Relaxed structures: Ibam SiSe2(010) on Pbam PbZrO3(001)

2 cells of SiSe2(010) on 1 of PbZrO3(001), with [001] along [100]; the film is strained by +0.5% and −1.8% in the plane and +1.8% along its normal. The learned potential PET-MAD placed the film on the substrate, for up to three pairs of terminations. DFT then relaxed up to 6 Å on each side of the interface, with the rest of the substrate held and the rest of the film rigid, and the same atoms of each slab alone.

The strained slab of Ibam SiSe2(010) alone (32 Se and 16 Si atoms), relaxed in r2SCAN+rVV10:
48
Lattice="5.8805 0 0 0 11.8044 0 0 0 30.72" pbc="T T F"
Se 4.643 1.714 6.721
Se 1.702 4.199 6.724
Se 4.168 7.617 6.716
Se 1.225 10.104 6.721
Si 0.232 2.955 7.946
Si 3.171 2.954 7.944
Si 2.697 8.859 7.94
Si 5.639 8.859 7.942
Se 1.703 1.696 9.156
Se 4.641 4.212 9.157
Se 1.23 7.597 9.152
Se 4.167 10.115 9.155
Se 4.408 1.247 11.694
Se 1.471 4.659 11.687
Se 4.408 7.149 11.694
Se 1.471 10.561 11.687
Si 0.001 0.001 12.914
Si 0.001 5.904 12.914
Si 2.94 5.899 12.916
Si 2.94 11.801 12.916
Se 1.471 1.242 14.141
Se 4.413 4.659 14.141
Se 1.471 7.144 14.141
Se 4.413 10.561 14.141
Se 4.411 1.708 16.592
Se 1.468 4.198 16.599
Se 4.411 7.61 16.592
Se 1.468 10.101 16.599
Si 0 2.948 17.821
Si 2.941 2.952 17.819
Si 0 8.85 17.821
Si 2.941 8.855 17.819
Se 1.472 1.708 19.046
Se 4.411 4.193 19.046
Se 1.472 7.61 19.046
Se 4.411 10.095 19.046
Se 4.404 1.257 21.564
Se 1.465 4.646 21.564
Se 4.404 7.159 21.564
Se 1.465 10.549 21.564
Si 2.934 0 22.777
Si 5.875 0.002 22.777
Si 2.934 5.902 22.777
Si 5.875 5.904 22.777
Se 1.464 1.243 24.001
Se 4.405 4.664 24.004
Se 1.464 7.145 24.001
Se 4.405 10.566 24.004

The interface (72 O, 24 Pb, 32 Se, 16 Si and 24 Zr atoms), relaxed in r2SCAN+rVV10:
168
Lattice="5.8805 0 0 0 11.8044 0 0 0 56" pbc="T T F"
Pb 1.123 1.361 6.656
Pb 4.069 4.543 6.664
Pb 1.805 7.257 6.672
Pb 4.75 10.448 6.671
O 4.814 0.945 6.795
O 1.878 4.953 6.796
O 3.997 6.843 6.797
O 1.06 10.867 6.796
O 0.334 2.697 8.476
O 3.272 3.201 8.475
O 2.614 8.608 8.476
O 5.556 9.095 8.471
Zr 4.384 1.483 8.761
Zr 1.443 4.419 8.762
O 5.875 5.896 8.829
Zr 4.435 7.383 8.761
Zr 1.496 10.324 8.761
O 2.944 11.802 8.832
O 2.935 5.903 9.3
O 5.878 11.8 9.301
Pb 1.174 1.439 10.836
O 4.551 1.85 10.824
O 1.608 4.05 10.824
Pb 4.113 4.468 10.837
Pb 1.763 7.347 10.838
O 4.275 7.749 10.824
O 1.337 9.956 10.824
Pb 4.701 10.369 10.838
O 0 0 12.488
O 2.94 5.902 12.488
O 2.94 0 12.695
O 0 5.902 12.695
Zr 4.36 1.469 12.876
Zr 1.42 4.433 12.876
Zr 4.46 7.371 12.876
Zr 1.52 10.335 12.876
O 0.182 2.816 13.141
O 3.122 3.086 13.141
O 2.759 8.718 13.141
O 5.699 8.989 13.141
O 4.705 1.11 14.927
Pb 1.231 1.52 14.927
Pb 4.172 4.382 14.927
O 1.764 4.792 14.927
O 4.116 7.013 14.927
Pb 1.709 7.422 14.927
Pb 4.649 10.284 14.927
O 1.176 10.694 14.927
O 0.182 2.816 16.713
O 3.122 3.086 16.713
O 2.759 8.718 16.713
O 5.699 8.989 16.713
Zr 4.36 1.469 16.978
Zr 1.42 4.433 16.978
Zr 4.46 7.371 16.978
Zr 1.52 10.335 16.978
O 2.94 0 17.159
O 0 5.902 17.159
O 0 0 17.366
O 2.94 5.902 17.366
Pb 1.189 1.45 19.023
O 4.562 1.858 19.023
O 1.622 4.045 19.023
Pb 4.129 4.452 19.023
Pb 1.752 7.352 19.023
O 4.259 7.76 19.023
O 1.319 9.947 19.023
Pb 4.692 10.354 19.023
O 0 0 20.681
O 2.94 5.902 20.681
O 2.94 0 20.888
O 0 5.902 20.888
Zr 4.36 1.469 21.069
Zr 1.42 4.433 21.069
Zr 4.46 7.371 21.069
Zr 1.52 10.335 21.069
O 0.182 2.816 21.334
O 3.122 3.086 21.334
O 2.759 8.718 21.334
O 5.699 8.989 21.334
O 4.705 1.11 23.12
Pb 1.231 1.52 23.12
Pb 4.172 4.382 23.12
O 1.764 4.792 23.12
O 4.116 7.013 23.12
Pb 1.709 7.422 23.12
Pb 4.649 10.284 23.12
O 1.176 10.694 23.12
O 3.084 3.053 24.849
O 5.737 8.955 24.85
O 0.143 2.848 24.858
O 2.797 8.75 24.858
Zr 4.378 1.488 25.155
Zr 1.44 4.412 25.155
Zr 4.443 7.39 25.155
Zr 1.501 10.314 25.155
O 2.936 0 25.394
O 0.004 5.903 25.395
O 2.945 5.9 25.619
O 5.876 11.802 25.618
O 4.421 1.854 27.217
O 1.508 4.043 27.217
O 4.4 7.757 27.217
O 1.431 9.945 27.217
Pb 1.346 1.281 27.34
Pb 4.284 4.617 27.331
Pb 1.595 7.183 27.338
Pb 4.537 10.519 27.328
O 2.947 5.899 28.898
O 5.873 11.8 28.898
O 2.931 0 29.007
O 0.008 5.902 29.006
Zr 4.357 1.587 29.158
Zr 1.424 4.308 29.158
Zr 4.463 7.491 29.158
Zr 1.516 10.21 29.158
O 0.035 2.886 29.534
O 2.905 8.79 29.534
O 2.975 3.009 29.558
O 5.847 8.91 29.559
Se 4.416 1.342 32.234
Se 1.462 4.562 32.234
Se 4.402 7.243 32.234
Se 1.476 10.466 32.234
Si 0.005 0.001 33.364
Si 2.947 0.001 33.366
Si 2.933 5.902 33.364
Si 5.873 5.903 33.366
Se 1.475 1.263 34.57
Se 4.402 4.64 34.57
Se 1.464 7.165 34.57
Se 4.417 10.542 34.571
Se 4.409 1.705 37.023
Se 1.465 4.195 37.03
Se 4.409 7.607 37.023
Se 1.465 10.097 37.03
Si 2.938 2.949 38.25
Si 2.938 8.851 38.25
Si 5.878 2.945 38.252
Si 5.878 8.847 38.252
Se 1.47 1.705 39.477
Se 4.409 4.19 39.477
Se 1.47 7.607 39.477
Se 4.409 10.092 39.477
Se 4.405 1.244 41.935
Se 1.468 4.656 41.928
Se 4.405 7.146 41.935
Se 1.468 10.558 41.928
Si 2.938 5.896 43.157
Si 5.879 5.9 43.155
Si 2.938 11.798 43.157
Si 5.879 11.803 43.155
Se 1.468 1.238 44.382
Se 4.41 4.656 44.382
Se 1.468 7.141 44.382
Se 4.41 10.558 44.382
Se 4.402 1.692 46.9
Se 1.461 4.205 46.9
Se 4.402 7.594 46.9
Se 1.461 10.107 46.9
Si 2.932 2.95 48.113
Si 5.872 2.948 48.113
Si 2.932 8.852 48.113
Si 5.872 8.85 48.113
Se 1.462 1.71 49.34
Se 4.401 4.191 49.337
Se 1.462 7.612 49.34
Se 4.401 10.093 49.337

The interface (72 O, 24 Pb, 32 Se, 16 Si and 24 Zr atoms), relaxed in r2SCAN+rVV10:
168
Lattice="5.8805 0 0 0 11.8044 0 0 0 57.6" pbc="T T F"
O 0.055 2.835 7.287
O 2.994 3.064 7.289
O 2.888 8.742 7.285
O 5.832 8.959 7.275
O 2.938 0.002 7.562
Zr 4.312 1.585 7.589
Zr 1.372 4.317 7.591
O 5.872 5.895 7.567
Zr 4.505 7.492 7.589
Zr 1.564 10.216 7.592
O 2.937 5.903 7.872
O 0.001 11.802 7.872
Pb 1.255 1.322 9.388
Pb 4.201 4.589 9.384
Pb 1.68 7.224 9.396
Pb 4.617 10.495 9.403
O 4.401 1.775 9.529
O 1.453 4.12 9.53
O 4.426 7.681 9.53
O 1.484 10.019 9.531
O 0.002 0 11.127
O 2.937 5.905 11.123
O 5.878 5.901 11.465
O 2.945 11.802 11.463
Zr 4.368 1.481 11.606
Zr 1.427 4.426 11.604
Zr 4.452 7.381 11.605
Zr 1.513 10.328 11.605
O 0.182 2.816 11.862
O 3.122 3.086 11.862
O 2.759 8.718 11.862
O 5.699 8.989 11.862
O 4.705 1.11 13.648
Pb 1.231 1.52 13.648
Pb 4.172 4.382 13.648
O 1.764 4.792 13.648
O 4.116 7.013 13.648
Pb 1.709 7.422 13.648
Pb 4.649 10.284 13.648
O 1.176 10.694 13.648
O 0.182 2.816 15.434
O 3.122 3.086 15.434
O 2.759 8.718 15.434
O 5.699 8.989 15.434
Zr 4.36 1.469 15.699
Zr 1.42 4.433 15.699
Zr 4.46 7.371 15.699
Zr 1.52 10.335 15.699
O 2.94 0 15.88
O 0 5.902 15.88
O 0 0 16.087
O 2.94 5.902 16.087
Pb 1.189 1.45 17.745
O 4.562 1.858 17.745
O 1.622 4.045 17.745
Pb 4.129 4.452 17.745
Pb 1.752 7.352 17.745
O 4.259 7.76 17.745
O 1.319 9.947 17.745
Pb 4.692 10.354 17.745
O 0 0 19.402
O 2.94 5.902 19.402
O 2.94 0 19.609
O 0 5.902 19.609
Zr 4.36 1.469 19.79
Zr 1.42 4.433 19.79
Zr 4.46 7.371 19.79
Zr 1.52 10.335 19.79
O 0.182 2.816 20.055
O 3.122 3.086 20.055
O 2.759 8.718 20.055
O 5.699 8.989 20.055
O 4.705 1.11 21.841
Pb 1.231 1.52 21.841
Pb 4.172 4.382 21.841
O 1.764 4.792 21.841
O 4.116 7.013 21.841
Pb 1.709 7.422 21.841
Pb 4.649 10.284 21.841
O 1.176 10.694 21.841
O 0.182 2.816 23.627
O 3.122 3.086 23.627
O 2.759 8.718 23.627
O 5.699 8.989 23.627
Zr 4.36 1.469 23.892
Zr 1.42 4.433 23.892
Zr 4.46 7.371 23.892
Zr 1.52 10.335 23.892
O 2.94 0 24.073
O 0 5.902 24.073
O 0 0 24.28
O 2.94 5.902 24.28
Pb 1.174 1.443 25.919
O 4.563 1.853 25.943
O 1.621 4.05 25.943
Pb 4.115 4.459 25.92
Pb 1.768 7.346 25.93
O 4.258 7.757 25.943
O 1.319 9.95 25.943
Pb 4.708 10.361 25.931
O 0.012 0.008 27.486
O 2.951 5.895 27.486
O 0.016 5.916 27.949
O 2.963 11.785 27.949
Zr 4.393 1.476 28.003
Zr 1.452 4.426 28.004
Zr 4.435 7.381 28.005
Zr 1.495 10.326 28.005
O 0.338 2.703 28.279
O 3.278 3.199 28.277
O 2.585 8.583 28.28
O 5.526 9.123 28.278
O 4.002 6.84 29.949
O 1.059 10.871 29.947
O 4.826 0.952 29.965
O 1.889 4.954 29.963
Pb 1.143 1.366 30.075
Pb 4.088 4.538 30.069
Pb 1.802 7.254 30.086
Pb 4.738 10.456 30.081
Se 3.645 1.77 32.956
Se 0.704 4.177 32.958
Se 4.047 7.644 33.12
Se 1.107 10.101 33.118
Si 2.175 2.969 34.229
Si 5.116 2.977 34.229
Si 2.574 8.866 34.361
Si 5.515 8.879 34.361
Se 0.702 1.705 35.44
Se 3.642 4.239 35.442
Se 1.098 7.582 35.547
Se 4.038 10.164 35.547
Se 3.865 1.265 37.974
Se 0.928 4.677 37.966
Se 3.865 7.167 37.974
Se 0.928 10.579 37.966
Si 2.397 0.015 39.195
Si 5.338 0.019 39.193
Si 2.397 5.917 39.195
Si 5.338 5.921 39.193
Se 0.928 1.26 40.42
Se 3.87 4.677 40.42
Se 0.928 7.162 40.42
Se 3.87 10.579 40.42
Se 3.868 1.726 42.871
Se 0.925 4.216 42.879
Se 3.868 7.628 42.871
Se 0.925 10.118 42.879
Si 2.398 2.97 44.098
Si 5.338 2.966 44.1
Si 2.398 8.872 44.098
Si 5.338 8.868 44.1
Se 0.929 1.726 45.325
Se 3.868 4.211 45.325
Se 0.929 7.628 45.325
Se 3.868 10.113 45.325
Se 3.861 1.275 47.844
Se 0.922 4.664 47.843
Se 3.861 7.177 47.844
Se 0.922 10.566 47.843
Si 2.391 0.018 49.056
Si 5.332 0.019 49.057
Si 2.391 5.92 49.056
Si 5.332 5.922 49.057
Se 0.921 1.261 50.28
Se 3.863 4.682 50.284
Se 0.921 7.163 50.28
Se 3.863 10.584 50.284
